Relaxed surfaces of AcKS2 (P4/mmm)

Miller indices refer to the conventional cell with roughly a = 3.8 Å, c = 7.3 Å. A slab's termination, or an adsorbate's site, needn't be the most stable one. Unless it was free, the lattice is the bulk crystal's, which may come from another functional.

A (001) slab (4 Ac, 4 K and 8 S atoms), relaxed in r2SCAN+rVV10 with the first 6 atoms held:
16
Lattice="5.269 0 0 0 5.269 0 0 0 31.1144" pbc="T T F"
S 2.635 0 13.421
S 0 2.635 13.421
K 0 0 15.557
K 2.635 2.635 15.557
S 2.635 0 17.693
S 0 2.635 17.693
K 0 0 8.358
S 2.635 0 9.997
S 0 2.635 9.997
Ac 2.635 2.635 11.38
Ac 0 0 12.011
Ac 2.635 2.635 19.103
Ac 0 0 19.735
S 2.635 0 21.117
S 0 2.635 21.117
K 2.635 2.635 22.756

A (001) slab (2 Ac, 2 K and 4 S atoms), relaxed in r2SCAN+rVV10 with the first 3 atoms held:
8
Lattice="3.7258 0 0 0 3.7258 0 0 0 28.9783" pbc="T T F"
Ac 0 0 11.729
S 1.863 1.863 13.421
K 0 0 15.557
K 0 0 8.102
S 1.863 1.863 9.899
S 1.863 1.863 17.484
Ac 0 0 19.337
S 1.863 1.863 20.73

A (113) slab (14 Ac, 14 K and 28 S atoms), relaxed in r2SCAN+rVV10 with the first 22 atoms held:
56
Lattice="10.5381 0 0 2.6345 11.0045 0 0 0 28.6321" pbc="T T F"
S 2.635 4.15 12.184
S 7.904 4.15 12.184
K 2.635 0.772 12.483
K 7.904 0.772 12.483
S 5.269 8.398 12.782
S 10.538 8.398 12.782
Ac 5.269 5.328 13.399
Ac 10.538 5.328 13.399
S 5.269 2.258 14.017
S 10.538 2.258 14.017
K 2.635 9.884 14.316
K 7.904 9.884 14.316
S 2.635 6.506 14.615
S 7.904 6.506 14.615
Ac 2.635 3.436 15.233
Ac 7.904 3.436 15.233
S 2.635 0.366 15.85
S 7.904 0.366 15.85
K 5.269 7.992 16.149
K 10.538 7.992 16.149
S 5.269 4.614 16.448
S 10.538 4.614 16.448
Ac 10.534 0.062 8.321
S 2.624 8.227 8.425
S 7.903 7.912 8.545
K 7.886 4.735 8.842
S 2.52 1.157 8.913
S 8.013 1.159 8.927
K 2.642 4.765 8.871
Ac 5.635 9.217 9.696
Ac 10.17 9.216 9.696
S 10.562 6.045 10.345
S 5.241 6.057 10.347
K 5.247 2.354 10.497
K 10.562 2.685 10.901
S 2.638 10.393 11.088
S 7.902 10.287 11.181
Ac 2.635 7.405 11.468
Ac 7.901 7.161 11.675
Ac 5.271 1.603 16.957
Ac 10.537 1.359 17.164
S 2.631 9.376 17.544
S 7.905 9.482 17.451
K 2.61 6.079 17.731
K 7.926 6.41 18.135
S 2.611 2.718 18.287
S 7.932 2.707 18.285
Ac 5.637 10.552 18.937
Ac 10.172 10.551 18.936
S 5.159 7.605 19.705
S 10.652 7.606 19.719
K 5.287 4.029 19.79
K 10.53 3.999 19.761
S 5.269 0.852 20.088
S 10.548 0.537 20.207
Ac 2.639 8.702 20.311

A (103) slab (14 Ac, 14 K and 28 S atoms), relaxed in r2SCAN+rVV10 with the first 22 atoms held:
56
Lattice="7.4515 0 0 0 13.5486 0 0 0 30.5397" pbc="T T F"
S 1.863 12.309 12.821
S 5.589 12.309 12.821
Ac 0 1.254 13.164
Ac 3.726 1.254 13.164
S 1.863 3.747 13.508
S 5.589 3.747 13.508
K 0 6.491 14.217
K 3.726 6.491 14.217
S 1.863 9.235 14.926
S 5.589 9.235 14.926
Ac 0 11.729 15.27
Ac 3.726 11.729 15.27
S 1.863 0.674 15.613
S 5.589 0.674 15.613
K 0 3.418 16.323
K 3.726 3.418 16.323
S 1.863 6.162 17.032
S 5.589 6.162 17.032
Ac 0 8.655 17.376
Ac 3.726 8.655 17.376
S 1.863 11.149 17.719
S 5.589 11.149 17.719
K 0 2.788 8.014
S 1.836 5.219 8.652
S 5.615 5.219 8.652
Ac 0 7.638 9.253
S 1.876 9.809 9.317
S 5.576 9.809 9.317
Ac 3.726 7.577 9.386
K 3.726 12.352 9.976
K 0 12.276 10.062
S 1.813 1.801 10.654
S 5.638 1.801 10.654
Ac 3.726 4.093 10.687
Ac 0 4.504 11.248
S 1.848 6.891 11.608
S 5.604 6.891 11.608
K 0 9.555 12.261
K 3.726 9.613 12.258
K 0 0.296 18.282
K 3.726 0.354 18.278
S 1.878 3.018 18.932
S 5.573 3.018 18.932
Ac 3.726 5.405 19.292
Ac 0 5.816 19.853
S 1.912 8.108 19.886
S 5.539 8.108 19.886
K 3.726 11.181 20.478
K 0 11.106 20.564
S 1.85 0.1 21.223
S 5.602 0.1 21.223
Ac 0 2.332 21.154
Ac 3.726 2.271 21.287
S 1.889 4.69 21.887
S 5.562 4.69 21.887
K 3.726 7.121 22.525
